Relaxed structures: P63/mmc Ru(10-11) on Pnma NiGe(001)

4 cells of Ru(10-11) on 3 of NiGe(001), with [1-10-1] along [1-10]; the film is strained by +4.4% and −0.4% in the plane and −1.1% along its normal. The learned potential PET-MAD placed the film on the substrate, for up to three pairs of terminations. DFT then relaxed up to 6 Å on each side of the interface, with the rest of the substrate held and the rest of the film rigid, and the same atoms of each slab alone.

The interface (Ge24Ni24Ru48), relaxed in r2SCAN+rVV10:
96
Lattice="3.4257 5.3152 0 -6.8514 5.3152 0 0 0 35.84" pbc="T T F"
Ge 0.861 1.619 6.836
Ge -2.564 6.934 6.836
Ge 0.861 6.934 6.836
Ni -4.279 5.44 7.386
Ni -0.854 5.44 7.386
Ni 2.572 5.44 7.386
Ni -0.854 2.711 7.965
Ni -4.279 8.026 7.965
Ni -0.854 8.026 7.965
Ge -2.566 4.287 8.488
Ge 0.86 4.287 8.488
Ge -2.566 9.603 8.488
Ge -0.853 1.052 9.594
Ge -4.279 6.367 9.594
Ge -0.853 6.367 9.594
Ni -2.568 2.647 10.164
Ni 0.858 2.647 10.164
Ni -2.568 7.962 10.164
Ni -5.992 5.281 10.813
Ni -2.566 5.281 10.813
Ni 0.859 5.281 10.813
Ge -4.281 3.677 11.446
Ge -0.856 3.677 11.446
Ge -4.281 8.993 11.446
Ge 0.867 1.637 12.432
Ge 0.857 6.953 12.427
Ge -2.558 6.95 12.453
Ni -4.287 5.335 13.084
Ni -0.85 5.342 13.056
Ni 2.588 5.344 13.056
Ni -0.87 2.703 13.681
Ni -4.278 7.97 13.719
Ni -0.826 7.988 13.739
Ge 0.867 4.302 14.314
Ge -2.564 4.293 14.366
Ge -2.579 9.603 14.371
Ge -0.998 1.085 15.325
Ge -4.371 6.322 15.407
Ge -0.695 6.258 15.371
Ni 0.719 2.611 15.838
Ni -2.364 7.827 15.857
Ni -2.703 2.711 16.119
Ni -2.527 5.361 16.505
Ni 0.992 5.211 16.693
Ni -6.252 5.452 16.693
Ge -4.234 8.632 16.87
Ge -4.462 3.999 17.094
Ge -0.811 3.632 17.278
Ru -1.793 1.718 18.698
Ru -3.427 7.045 18.652
Ru -2.629 4.431 18.789
Ru 2.498 4.558 18.821
Ru 0.845 2.442 18.884
Ru -0.937 7.756 19.04
Ru -5.252 5.144 19.118
Ru -0.075 5.168 19.083
Ru -0.281 0.849 20.688
Ru -1.109 3.378 20.666
Ru -2.009 6.047 20.692
Ru -2.843 8.681 20.676
Ru 1.384 4.116 21.035
Ru -4.595 6.793 21.002
Ru 0.532 6.795 21.035
Ru -3.758 4.082 21.054
Ru 0.4 2.383 22.727
Ru -5.611 5.049 22.703
Ru -0.471 5.055 22.709
Ru -1.321 7.698 22.733
Ru -2.209 3.102 23.062
Ru -3.074 5.757 23.066
Ru 2.063 5.753 23.066
Ru -3.918 8.415 23.056
Ru -4.095 4.025 24.721
Ru 1.043 4.025 24.721
Ru -4.952 6.683 24.721
Ru 0.187 6.683 24.721
Ru -0.697 2.08 25.071
Ru -1.553 4.738 25.071
Ru -2.409 7.396 25.071
Ru -3.266 10.053 25.071
Ru -2.568 3.015 26.785
Ru -3.425 5.673 26.785
Ru 1.714 5.673 26.785
Ru -4.281 8.33 26.785
Ru -0.022 3.719 27.109
Ru -6.017 6.377 27.109
Ru -0.879 6.377 27.109
Ru -1.735 9.034 27.109
Ru -1.129 1.988 28.736
Ru -1.985 4.646 28.736
Ru -2.841 7.303 28.736
Ru -3.698 9.961 28.736
Ru 1.466 2.7 29.033
Ru -4.529 5.358 29.033
Ru 0.609 5.358 29.033
Ru -0.247 8.015 29.033

The strained slab of P63/mmc Ru(10-11) alone (Ru48), relaxed in r2SCAN+rVV10:
48
Lattice="3.4257 5.3152 0 -6.8514 5.3152 0 0 0 24" pbc="T T F"
Ru -1.83 1.764 6.877
Ru -2.687 4.421 6.877
Ru 2.452 4.421 6.877
Ru -3.543 7.079 6.877
Ru 0.779 2.467 7.169
Ru -5.216 5.124 7.169
Ru -0.077 5.124 7.169
Ru -0.934 7.782 7.169
Ru -0.317 0.742 8.78
Ru -1.173 3.4 8.78
Ru -2.03 6.057 8.78
Ru -2.886 8.715 8.78
Ru -3.758 4.112 9.116
Ru 1.381 4.112 9.116
Ru -4.614 6.77 9.116
Ru 0.525 6.77 9.116
Ru 0.363 2.378 10.822
Ru -5.632 5.036 10.822
Ru -0.493 5.036 10.822
Ru -1.35 7.693 10.822
Ru -2.238 3.096 11.172
Ru -3.095 5.754 11.172
Ru 2.044 5.754 11.172
Ru -3.951 8.412 11.172
Ru -4.125 4.019 12.824
Ru 1.014 4.019 12.824
Ru -4.981 6.676 12.824
Ru 0.157 6.676 12.824
Ru -0.726 2.074 13.175
Ru -1.583 4.732 13.175
Ru -2.439 7.389 13.175
Ru -3.296 10.047 13.175
Ru -2.598 3.008 14.888
Ru -3.455 5.666 14.888
Ru 1.684 5.666 14.888
Ru -4.311 8.324 14.888
Ru -0.052 3.713 15.212
Ru -6.047 6.37 15.212
Ru -0.909 6.37 15.212
Ru -1.765 9.028 15.212
Ru -1.158 1.981 16.839
Ru -2.015 4.639 16.839
Ru -2.871 7.297 16.839
Ru -3.728 9.954 16.839
Ru 1.436 2.693 17.136
Ru -4.559 5.351 17.136
Ru 0.579 5.351 17.136
Ru -0.277 8.009 17.136
